Relaxed structures from a DFT study of a neutral N atom on Si's site in Cl-covered Si(001)-2×1

They can include metastable forms and reference structures, such as a clean host or a free molecule. Learned potentials proposed many of the starting structures, and made any amorphous part.

A slab (Cl16H32NSi223, net moment 1 μB), relaxed in r2SCAN+rVV10 with the first 64 atoms held:
272
Lattice="15.3748 0 0 0 15.3748 0 0 0 32.5" pbc="T T F"
H 1.133 1.922 6
H 2.711 1.922 6
H 4.977 1.922 6
H 6.554 1.922 6
H 8.82 1.922 6
H 10.398 1.922 6
H 12.664 1.922 6
H 14.242 1.922 6
H 1.133 5.766 6
H 2.711 5.766 6
H 4.977 5.766 6
H 6.554 5.766 6
H 8.82 5.766 6
H 10.398 5.766 6
H 12.664 5.766 6
H 14.242 5.766 6
H 1.133 9.609 6
H 2.711 9.609 6
H 4.977 9.609 6
H 6.554 9.609 6
H 8.82 9.609 6
H 10.398 9.609 6
H 12.664 9.609 6
H 14.242 9.609 6
H 1.133 13.453 6
H 2.711 13.453 6
H 4.977 13.453 6
H 6.554 13.453 6
H 8.82 13.453 6
H 10.398 13.453 6
H 12.664 13.453 6
H 14.242 13.453 6
Si 0 1.922 6.968
Si 3.844 1.922 6.968
Si 7.687 1.922 6.968
Si 11.531 1.922 6.968
Si 0 5.766 6.968
Si 3.844 5.766 6.968
Si 7.687 5.766 6.968
Si 11.531 5.766 6.968
Si 0 9.609 6.968
Si 3.844 9.609 6.968
Si 7.687 9.609 6.968
Si 11.531 9.609 6.968
Si 0 13.453 6.968
Si 3.844 13.453 6.968
Si 7.687 13.453 6.968
Si 11.531 13.453 6.968
Si 0 0 8.327
Si 3.844 0 8.327
Si 7.687 0 8.327
Si 11.531 0 8.327
Si 0 3.844 8.327
Si 3.844 3.844 8.327
Si 7.687 3.844 8.327
Si 11.531 3.844 8.327
Si 0 7.687 8.327
Si 3.844 7.687 8.327
Si 7.687 7.687 8.327
Si 11.531 7.687 8.327
Si 0 11.531 8.327
Si 3.844 11.531 8.327
Si 7.687 11.531 8.327
Si 11.531 11.531 8.327
Si 1.921 0 9.681
Si 5.766 0 9.688
Si 9.61 0 9.681
Si 13.453 0 9.696
Si 1.922 3.845 9.68
Si 5.766 3.844 9.686
Si 9.609 3.845 9.68
Si 13.453 3.845 9.688
Si 1.922 7.687 9.68
Si 5.766 7.687 9.686
Si 9.609 7.687 9.68
Si 13.453 7.687 9.689
Si 1.922 11.53 9.68
Si 5.766 11.531 9.686
Si 9.609 11.53 9.68
Si 13.453 11.53 9.688
Si 1.921 1.924 11.035
Si 5.766 1.924 11.047
Si 9.611 1.924 11.035
Si 1.922 5.766 11.035
Si 5.766 5.766 11.046
Si 9.609 5.766 11.035
Si 1.922 9.609 11.035
Si 5.766 9.609 11.046
Si 9.609 9.609 11.035
Si 1.92 13.451 11.035
Si 5.765 13.451 11.047
Si 9.611 13.451 11.035
Si 13.453 1.929 11.057
Si 13.453 5.766 11.051
Si 13.453 9.609 11.051
Si 13.453 13.446 11.057
Si 0.012 1.931 12.408
Si 3.835 1.925 12.398
Si 7.696 1.925 12.398
Si 11.52 1.931 12.408
Si 0.009 5.767 12.402
Si 3.837 5.767 12.398
Si 7.694 5.766 12.398
Si 11.522 5.768 12.402
Si 0.009 9.607 12.402
Si 3.837 9.608 12.398
Si 7.694 9.608 12.398
Si 11.522 9.608 12.402
Si 0.012 13.444 12.408
Si 7.696 13.45 12.398
Si 11.519 13.444 12.408
Si 3.835 13.45 12.398
Si 3.831 0 13.75
Si 7.7 0 13.75
Si 0.01 0 13.753
Si 11.521 0 13.753
Si 3.832 3.847 13.757
Si 7.699 3.847 13.758
Si 0.022 3.855 13.773
Si 11.509 3.856 13.773
Si 0.015 7.687 13.762
Si 3.835 7.688 13.756
Si 7.696 7.687 13.756
Si 11.517 7.688 13.762
Si 0.022 11.519 13.773
Si 3.832 11.528 13.757
Si 7.699 11.528 13.757
Si 11.51 11.52 13.773
Si 1.921 0 15.13
Si 5.765 0 15.08
Si 9.61 0 15.13
Si 13.453 0 15.088
Si 5.765 3.845 15.087
Si 13.453 3.849 15.095
Si 1.929 7.687 15.143
Si 5.766 7.687 15.093
Si 9.602 7.687 15.143
Si 13.453 7.687 15.092
Si 5.766 11.53 15.087
Si 13.453 11.526 15.095
Si 1.939 3.865 15.162
Si 9.592 3.865 15.162
Si 1.939 11.51 15.162
Si 9.593 11.51 15.162
Si 5.765 1.92 16.427
Si 13.453 1.922 16.436
Si 5.766 5.763 16.439
Si 13.453 5.77 16.443
Si 5.765 9.611 16.439
Si 13.453 9.605 16.443
Si 5.766 13.454 16.427
Si 13.453 13.452 16.436
Si 1.92 1.922 16.497
Si 9.611 1.922 16.497
Si 1.954 5.796 16.545
Si 9.577 5.796 16.544
Si 1.954 9.579 16.545
Si 9.577 9.579 16.544
Si 1.92 13.453 16.497
Si 9.611 13.453 16.497
Si 3.876 1.921 17.812
Si 7.655 1.921 17.812
Si 11.565 1.92 17.826
Si 15.34 1.921 17.825
Si 11.558 5.769 17.828
Si 15.348 5.769 17.829
Si 11.558 9.606 17.828
Si 15.348 9.606 17.828
Si 3.876 13.454 17.812
Si 7.655 13.454 17.812
Si 11.565 13.454 17.825
Si 15.341 13.454 17.826
Si 3.929 5.815 17.887
Si 7.602 5.815 17.887
Si 3.929 9.56 17.887
Si 7.602 9.561 17.886
Si 3.889 0 19.165
Si 7.642 0 19.165
Si 11.584 0 19.186
Si 15.321 0 19.186
Si 3.894 3.845 19.162
Si 7.637 3.845 19.162
Si 11.577 3.843 19.181
Si 15.328 3.843 19.181
Si 11.536 7.687 19.18
Si 15.37 7.687 19.181
Si 3.894 11.53 19.161
Si 7.637 11.53 19.161
Si 11.577 11.532 19.181
Si 15.329 11.532 19.181
Si 4.141 7.687 19.347
Si 7.392 7.688 19.345
Si 1.924 0 20.43
Si 9.607 0 20.43
Si 1.928 3.847 20.431
Si 9.603 3.847 20.431
Si 2.018 7.687 20.418
Si 9.513 7.687 20.417
Si 1.928 11.528 20.431
Si 9.603 11.528 20.431
Si 5.765 0 20.6
Si 13.453 3.842 20.632
Si 5.765 3.937 20.594
N 5.764 7.689 20.569
Si 13.453 7.687 20.624
Si 5.765 11.437 20.594
Si 13.453 11.532 20.632
Si 13.453 0 20.652
Si 1.915 5.778 21.742
Si 9.615 5.779 21.742
Si 1.916 9.596 21.742
Si 9.615 9.596 21.742
Si 1.928 1.921 21.753
Si 9.603 1.921 21.754
Si 5.764 6.039 21.772
Si 5.765 9.333 21.769
Si 1.928 13.453 21.753
Si 9.602 13.453 21.753
Si 13.453 1.931 22.041
Si 5.766 1.963 21.978
Si 13.453 5.768 22.017
Si 13.453 9.607 22.017
Si 5.765 13.411 21.977
Si 13.453 13.443 22.041
Si 3.802 5.833 23.136
Si 7.727 5.833 23.135
Si 3.803 9.54 23.135
Si 7.728 9.54 23.134
Si 3.767 1.922 23.226
Si 7.765 1.921 23.225
Si 0.103 5.775 23.243
Si 11.427 5.775 23.242
Si 0.103 9.6 23.242
Si 11.427 9.6 23.242
Si 3.766 13.453 23.225
Si 7.764 13.452 23.225
Si 0.12 1.93 23.262
Si 11.411 1.931 23.262
Si 0.119 13.443 23.262
Si 11.411 13.444 23.262
Si 0.783 3.868 24.44
Si 3.214 3.891 24.378
Si 8.316 3.891 24.377
Si 10.748 3.869 24.44
Si 3.14 7.687 24.418
Si 8.39 7.687 24.418
Si 0.784 11.505 24.44
Si 3.215 11.483 24.377
Si 8.316 11.482 24.377
Si 10.747 11.506 24.44
Si 0.739 0 24.466
Si 3.157 0 24.454
Si 8.374 -0.001 24.455
Si 10.791 0 24.466
Si 0.729 7.687 24.457
Si 10.801 7.687 24.457
Cl 3.919 3.914 26.312
Cl 7.61 3.914 26.31
Cl 3.877 7.688 26.34
Cl 7.654 7.687 26.34
Cl 3.921 11.46 26.31
Cl 7.61 11.459 26.31
Cl 0.04 0 26.403
Cl 3.869 0 26.385
Cl 7.662 0 26.385
Cl 11.491 0 26.403
Cl 0.133 3.868 26.395
Cl 11.396 3.868 26.395
Cl 0.033 7.687 26.394
Cl 11.497 7.688 26.394
Cl 0.136 11.507 26.395
Cl 11.395 11.507 26.395

A slab (Cl16H32NSi223, net moment 1 μB), relaxed in r2SCAN+rVV10 with the first 64 atoms held:
272
Lattice="15.3748 0 0 0 15.3748 0 0 0 32.5" pbc="T T F"
H 1.133 1.922 6
H 2.711 1.922 6
H 4.977 1.922 6
H 6.554 1.922 6
H 8.82 1.922 6
H 10.398 1.922 6
H 12.664 1.922 6
H 14.242 1.922 6
H 1.133 5.766 6
H 2.711 5.766 6
H 4.977 5.766 6
H 6.554 5.766 6
H 8.82 5.766 6
H 10.398 5.766 6
H 12.664 5.766 6
H 14.242 5.766 6
H 1.133 9.609 6
H 2.711 9.609 6
H 4.977 9.609 6
H 6.554 9.609 6
H 8.82 9.609 6
H 10.398 9.609 6
H 12.664 9.609 6
H 14.242 9.609 6
H 1.133 13.453 6
H 2.711 13.453 6
H 4.977 13.453 6
H 6.554 13.453 6
H 8.82 13.453 6
H 10.398 13.453 6
H 12.664 13.453 6
H 14.242 13.453 6
Si 0 1.922 6.968
Si 3.844 1.922 6.968
Si 7.687 1.922 6.968
Si 11.531 1.922 6.968
Si 0 5.766 6.968
Si 3.844 5.766 6.968
Si 7.687 5.766 6.968
Si 11.531 5.766 6.968
Si 0 9.609 6.968
Si 3.844 9.609 6.968
Si 7.687 9.609 6.968
Si 11.531 9.609 6.968
Si 0 13.453 6.968
Si 3.844 13.453 6.968
Si 7.687 13.453 6.968
Si 11.531 13.453 6.968
Si 0 0 8.327
Si 3.844 0 8.327
Si 7.687 0 8.327
Si 11.531 0 8.327
Si 0 3.844 8.327
Si 3.844 3.844 8.327
Si 7.687 3.844 8.327
Si 11.531 3.844 8.327
Si 0 7.687 8.327
Si 3.844 7.687 8.327
Si 7.687 7.687 8.327
Si 11.531 7.687 8.327
Si 0 11.531 8.327
Si 3.844 11.531 8.327
Si 7.687 11.531 8.327
Si 11.531 11.531 8.327
Si 1.92 0.001 9.681
Si 5.766 0.002 9.687
Si 9.611 0.001 9.681
Si 13.453 0.007 9.696
Si 1.921 3.844 9.68
Si 5.766 3.844 9.686
Si 9.61 3.844 9.68
Si 13.453 3.845 9.688
Si 1.921 7.686 9.68
Si 5.766 7.686 9.686
Si 9.61 7.686 9.68
Si 13.453 7.685 9.689
Si 1.921 11.529 9.68
Si 5.766 11.53 9.686
Si 9.61 11.53 9.68
Si 13.453 11.529 9.69
Si 1.919 1.924 11.036
Si 5.766 1.925 11.048
Si 9.612 1.924 11.036
Si 1.921 5.764 11.036
Si 5.766 5.764 11.046
Si 9.61 5.764 11.036
Si 1.92 9.606 11.035
Si 5.766 9.607 11.045
Si 9.611 9.606 11.035
Si 1.917 13.453 11.033
Si 5.765 13.453 11.044
Si 9.614 13.453 11.033
Si 13.453 13.452 11.05
Si 13.453 1.935 11.063
Si 13.453 5.763 11.052
Si 13.453 9.605 11.053
Si 0.013 1.936 12.415
Si 3.834 1.926 12.398
Si 7.697 1.925 12.398
Si 11.518 1.936 12.415
Si 0.008 5.762 12.404
Si 3.837 5.764 12.398
Si 7.694 5.763 12.398
Si 11.523 5.762 12.404
Si 0.009 9.601 12.405
Si 3.836 9.606 12.396
Si 7.695 9.606 12.396
Si 11.522 9.602 12.405
Si 0.006 13.448 12.404
Si 11.525 13.449 12.404
Si 3.833 13.456 12.391
Si 7.698 13.455 12.391
Si 3.829 11.533 13.745
Si 7.702 11.533 13.744
Si 0.009 0.002 13.755
Si 3.831 0.002 13.75
Si 7.7 0.001 13.75
Si 11.522 0.003 13.755
Si 3.831 3.845 13.76
Si 7.7 3.845 13.76
Si 0.026 3.858 13.787
Si 11.505 3.859 13.788
Si 0.014 7.677 13.766
Si 3.835 7.684 13.755
Si 7.696 7.683 13.755
Si 11.517 7.678 13.766
Si 0.01 11.522 13.764
Si 11.521 11.522 13.764
Si 1.92 0.006 15.13
Si 5.766 0.004 15.081
Si 9.611 0.006 15.13
Si 5.766 3.839 15.087
Si 13.453 3.841 15.105
Si 1.93 7.677 15.145
Si 5.766 7.685 15.091
Si 9.601 7.677 15.145
Si 13.453 7.671 15.098
Si 1.928 11.524 15.138
Si 5.766 11.544 15.066
Si 9.604 11.524 15.138
Si 13.453 11.511 15.104
Si 13.453 15.369 15.093
Si 1.948 3.871 15.18
Si 9.583 3.871 15.18
Si 5.766 1.92 16.435
Si 13.453 1.913 16.446
Si 5.766 5.755 16.436
Si 5.765 9.629 16.408
Si 13.453 13.442 16.438
Si 5.766 13.458 16.424
Si 1.924 1.922 16.508
Si 9.607 1.922 16.508
Si 13.453 5.757 16.459
Si 1.928 9.595 16.504
Si 9.603 9.595 16.504
Si 13.453 9.582 16.457
Si 1.917 13.455 16.488
Si 9.614 13.455 16.488
Si 1.976 5.8 16.576
Si 9.555 5.8 16.576
Si 3.88 1.931 17.827
Si 7.651 1.932 17.827
Si 11.563 1.904 17.835
Si 15.343 1.905 17.835
Si 11.549 5.748 17.84
Si 15.356 5.748 17.84
Si 3.895 9.612 17.813
Si 7.636 9.612 17.813
Si 11.551 9.578 17.834
Si 15.355 9.579 17.834
Si 11.563 13.435 17.823
Si 15.343 13.435 17.823
Si 3.87 13.471 17.804
Si 7.661 13.471 17.804
Si 3.967 5.829 17.927
Si 7.564 5.829 17.927
Si 3.886 11.544 19.14
Si 7.645 11.544 19.14
Si 3.889 0.004 19.176
Si 7.642 0.004 19.176
Si 3.906 3.843 19.203
Si 7.625 3.843 19.203
Si 11.571 3.821 19.197
Si 15.335 3.821 19.197
Si 0.028 7.656 19.198
Si 11.503 7.656 19.198
Si 11.576 11.508 19.176
Si 15.33 11.508 19.176
Si 11.58 15.35 19.187
Si 15.325 15.35 19.187
Si 4.202 7.799 19.29
Si 7.329 7.8 19.29
N 5.765 8.114 20.214
Si 2.078 7.653 20.436
Si 9.453 7.653 20.436
Si 1.929 11.502 20.422
Si 9.602 11.502 20.422
Si 1.923 15.354 20.44
Si 9.608 15.354 20.44
Si 1.933 3.814 20.457
Si 9.598 3.813 20.457
Si 13.453 3.808 20.642
Si 13.453 7.651 20.624
Si 5.765 11.478 20.563
Si 13.453 11.492 20.625
Si 5.766 15.332 20.617
Si 13.453 15.324 20.644
Si 5.766 3.779 20.662
Si 5.766 9.334 21.596
Si 1.912 9.566 21.735
Si 9.62 9.566 21.735
Si 1.926 13.422 21.748
Si 9.604 13.422 21.748
Si 1.926 1.887 21.784
Si 9.606 1.887 21.784
Si 1.955 5.732 21.779
Si 9.576 5.732 21.779
Si 13.453 1.872 22.026
Si 13.453 5.734 22.027
Si 13.453 9.567 22.015
Si 5.766 13.391 21.975
Si 13.453 13.391 22.04
Si 5.766 1.853 22.051
Si 5.766 5.55 22.194
Si 3.831 9.447 23.07
Si 7.7 9.446 23.07
Si 0.105 9.546 23.238
Si 11.427 9.546 23.238
Si 3.765 13.391 23.215
Si 7.766 13.39 23.215
Si 3.743 1.849 23.286
Si 7.789 1.849 23.286
Si 0.094 1.86 23.267
Si 11.437 1.86 23.267
Si 0.11 5.721 23.253
Si 3.734 5.659 23.32
Si 7.797 5.659 23.32
Si 11.421 5.721 23.253
Si 0.121 13.381 23.26
Si 11.41 13.381 23.26
Si 3.25 11.392 24.33
Si 8.281 11.391 24.33
Si 3.155 7.635 24.434
Si 8.376 7.635 24.434
Si 0.814 11.441 24.425
Si 10.718 11.441 24.425
Si 3.095 3.745 24.527
Si 8.436 3.745 24.527
Si 0.687 3.785 24.483
Si 10.844 3.785 24.483
Si 0.739 7.639 24.461
Si 10.792 7.639 24.46
Si 0.72 15.304 24.476
Si 3.136 15.282 24.475
Si 8.396 15.282 24.476
Si 10.811 15.304 24.475
Cl 3.953 11.393 26.265
Cl 7.578 11.392 26.265
Cl 11.587 3.818 26.402
Cl 15.319 3.818 26.402
Cl 0.043 7.656 26.398
Cl 3.873 7.721 26.361
Cl 7.658 7.721 26.361
Cl 11.488 7.657 26.398
Cl 0.201 11.461 26.392
Cl 11.33 11.461 26.392
Cl 0.012 15.317 26.408
Cl 3.846 15.27 26.407
Cl 7.686 15.269 26.407
Cl 11.52 15.317 26.408
Cl 3.793 3.758 26.463
Cl 7.738 3.758 26.463

A slab (Cl16H32NSi223, net moment 1 μB), relaxed in r2SCAN+rVV10 with the first 64 atoms held:
272
Lattice="15.3748 0 0 0 15.3748 0 0 0 32.5" pbc="T T F"
H 1.133 1.922 6
H 2.711 1.922 6
H 4.977 1.922 6
H 6.554 1.922 6
H 8.82 1.922 6
H 10.398 1.922 6
H 12.664 1.922 6
H 14.242 1.922 6
H 1.133 5.766 6
H 2.711 5.766 6
H 4.977 5.766 6
H 6.554 5.766 6
H 8.82 5.766 6
H 10.398 5.766 6
H 12.664 5.766 6
H 14.242 5.766 6
H 1.133 9.609 6
H 2.711 9.609 6
H 4.977 9.609 6
H 6.554 9.609 6
H 8.82 9.609 6
H 10.398 9.609 6
H 12.664 9.609 6
H 14.242 9.609 6
H 1.133 13.453 6
H 2.711 13.453 6
H 4.977 13.453 6
H 6.554 13.453 6
H 8.82 13.453 6
H 10.398 13.453 6
H 12.664 13.453 6
H 14.242 13.453 6
Si 0 1.922 6.968
Si 3.844 1.922 6.968
Si 7.687 1.922 6.968
Si 11.531 1.922 6.968
Si 0 5.766 6.968
Si 3.844 5.766 6.968
Si 7.687 5.766 6.968
Si 11.531 5.766 6.968
Si 0 9.609 6.968
Si 3.844 9.609 6.968
Si 7.687 9.609 6.968
Si 11.531 9.609 6.968
Si 0 13.453 6.968
Si 3.844 13.453 6.968
Si 7.687 13.453 6.968
Si 11.531 13.453 6.968
Si 0 0 8.327
Si 3.844 0 8.327
Si 7.687 0 8.327
Si 11.531 0 8.327
Si 0 3.844 8.327
Si 3.844 3.844 8.327
Si 7.687 3.844 8.327
Si 11.531 3.844 8.327
Si 0 7.687 8.327
Si 3.844 7.687 8.327
Si 7.687 7.687 8.327
Si 11.531 7.687 8.327
Si 0 11.531 8.327
Si 3.844 11.531 8.327
Si 7.687 11.531 8.327
Si 11.531 11.531 8.327
Si 1.922 0 9.692
Si 5.765 0 9.687
Si 9.609 0 9.682
Si 13.454 0 9.687
Si 1.922 3.845 9.683
Si 5.766 3.845 9.685
Si 9.609 3.844 9.68
Si 13.453 3.845 9.686
Si 1.922 7.687 9.683
Si 5.766 7.687 9.685
Si 9.609 7.687 9.679
Si 13.453 7.687 9.685
Si 1.922 11.53 9.683
Si 5.766 11.53 9.686
Si 9.609 11.531 9.68
Si 13.453 11.53 9.686
Si 1.922 1.93 11.048
Si 5.765 1.923 11.045
Si 9.609 1.924 11.036
Si 13.454 1.923 11.045
Si 1.922 5.766 11.041
Si 5.766 5.766 11.045
Si 9.609 5.766 11.034
Si 13.452 5.766 11.045
Si 1.922 9.609 11.041
Si 5.767 9.608 11.045
Si 9.609 9.609 11.034
Si 13.452 9.608 11.045
Si 1.922 13.445 11.048
Si 5.765 13.451 11.045
Si 9.609 13.451 11.036
Si 13.454 13.451 11.045
Si -0.001 1.932 12.409
Si 3.845 1.932 12.409
Si 7.692 1.924 12.397
Si 11.527 1.925 12.398
Si 0.002 5.767 12.401
Si 3.841 5.768 12.401
Si 7.695 5.767 12.397
Si 11.524 5.767 12.397
Si 0.002 9.607 12.401
Si 3.842 9.608 12.401
Si 7.695 9.608 12.397
Si 11.524 9.608 12.397
Si -0.001 13.443 12.409
Si 3.844 13.443 12.409
Si 7.692 13.45 12.397
Si 11.527 13.45 12.398
Si 7.696 0 13.75
Si 11.523 0 13.75
Si 0.008 0 13.752
Si 3.836 0 13.752
Si 7.696 3.847 13.756
Si 11.522 3.847 13.757
Si 3.85 3.858 13.774
Si 15.369 3.858 13.774
Si 0.003 7.687 13.761
Si 3.84 7.688 13.761
Si 7.7 7.687 13.756
Si 11.519 7.688 13.756
Si 3.85 11.517 13.774
Si 7.696 11.527 13.756
Si 11.522 11.528 13.756
Si 15.369 11.517 13.774
Si 1.922 0 15.126
Si 5.766 0 15.087
Si 9.609 0 15.124
Si 13.453 0 15.087
Si 1.922 3.849 15.131
Si 9.609 3.841 15.128
Si 5.787 3.869 15.124
Si 13.432 3.869 15.124
Si 1.922 7.687 15.128
Si 5.775 7.687 15.102
Si 9.609 7.687 15.137
Si 13.444 7.687 15.102
Si 1.922 11.526 15.131
Si 5.787 11.506 15.124
Si 9.609 11.533 15.128
Si 13.432 11.506 15.124
Si 5.767 1.923 16.436
Si 13.452 1.923 16.436
Si 5.767 13.452 16.436
Si 13.452 13.451 16.436
Si 1.922 1.924 16.489
Si 9.609 1.919 16.489
Si 1.922 5.769 16.495
Si 5.804 5.802 16.493
Si 9.61 5.759 16.496
Si 13.415 5.802 16.493
Si 1.922 9.605 16.495
Si 5.804 9.573 16.492
Si 9.609 9.616 16.495
Si 13.414 9.573 16.492
Si 1.922 13.451 16.489
Si 9.609 13.456 16.489
Si 3.872 1.924 17.817
Si 7.658 1.919 17.816
Si 11.56 1.919 17.816
Si 15.347 1.924 17.817
Si 3.876 5.771 17.824
Si 15.343 5.771 17.824
Si 3.876 9.604 17.824
Si 15.342 9.604 17.824
Si 3.872 13.451 17.817
Si 7.658 13.456 17.816
Si 11.56 13.456 17.816
Si 15.347 13.451 17.817
Si 7.72 5.811 17.896
Si 11.499 5.811 17.896
Si 7.719 9.564 17.896
Si 11.499 9.564 17.896
Si 3.883 0 19.169
Si 7.64 0 19.171
Si 11.578 0 19.171
Si 15.335 0 19.169
Si 3.886 3.845 19.174
Si 7.647 3.84 19.168
Si 11.572 3.84 19.167
Si 15.333 3.845 19.174
Si 3.919 7.688 19.175
Si 15.3 7.687 19.175
Si 3.886 11.53 19.174
Si 7.647 11.534 19.167
Si 11.572 11.535 19.167
Si 15.333 11.53 19.174
Si 7.911 7.688 19.355
Si 11.307 7.688 19.355
Si 1.922 0 20.44
Si 9.609 0 20.422
Si 1.922 3.846 20.444
Si 9.609 3.931 20.418
Si 1.922 7.687 20.446
N 9.61 7.688 20.411
Si 9.609 11.443 20.418
Si 1.922 11.529 20.444
Si 5.758 0 20.61
Si 13.461 0 20.61
Si 5.765 3.849 20.612
Si 13.453 3.849 20.611
Si 5.844 7.687 20.599
Si 13.375 7.687 20.599
Si 5.765 11.526 20.611
Si 13.453 11.526 20.611
Si 9.609 6.034 21.508
Si 9.61 9.339 21.507
Si 9.609 1.962 21.733
Si 9.609 13.412 21.732
Si 1.922 1.922 21.767
Si 1.922 5.767 21.774
Si 1.922 9.608 21.774
Si 1.922 13.453 21.767
Si 5.757 1.923 21.996
Si 13.461 1.922 21.996
Si 5.755 5.781 21.987
Si 13.464 5.782 21.987
Si 5.755 9.593 21.987
Si 13.464 9.593 21.987
Si 5.757 13.452 21.996
Si 13.461 13.452 21.996
Si 7.835 5.84 23.085
Si 11.383 5.84 23.085
Si 7.835 9.534 23.084
Si 11.384 9.534 23.084
Si 7.781 1.922 23.214
Si 11.437 1.922 23.213
Si 7.782 13.452 23.213
Si 11.437 13.452 23.213
Si 0.095 1.922 23.253
Si 3.749 1.922 23.254
Si 0.09 5.77 23.258
Si 3.753 5.77 23.258
Si 0.091 9.605 23.258
Si 3.753 9.605 23.258
Si 0.095 13.452 23.254
Si 3.749 13.452 23.253
Si 8.415 3.898 24.31
Si 10.804 3.898 24.31
Si 8.415 11.476 24.309
Si 10.804 11.476 24.309
Si 8.403 0 24.436
Si 10.816 0 24.436
Si 8.404 7.687 24.414
Si 10.814 7.687 24.414
Si 0.713 0 24.467
Si 3.131 0 24.467
Si 0.712 3.845 24.467
Si 3.132 3.845 24.467
Si 0.713 7.688 24.475
Si 3.131 7.687 24.475
Si 0.712 11.53 24.467
Si 3.132 11.53 24.467
Cl 7.665 4.026 26.227
Cl 11.555 4.026 26.226
Cl 7.663 11.348 26.225
Cl 11.555 11.348 26.226
Cl 7.641 7.687 26.32
Cl 11.578 7.687 26.32
Cl 0.01 0.001 26.402
Cl 3.834 0 26.402
Cl 7.692 -0.001 26.369
Cl 11.527 0 26.369
Cl 0.018 3.84 26.405
Cl 3.825 3.84 26.405
Cl 0.018 7.688 26.412
Cl 3.824 7.688 26.412
Cl 0.019 11.535 26.405
Cl 3.825 11.535 26.405
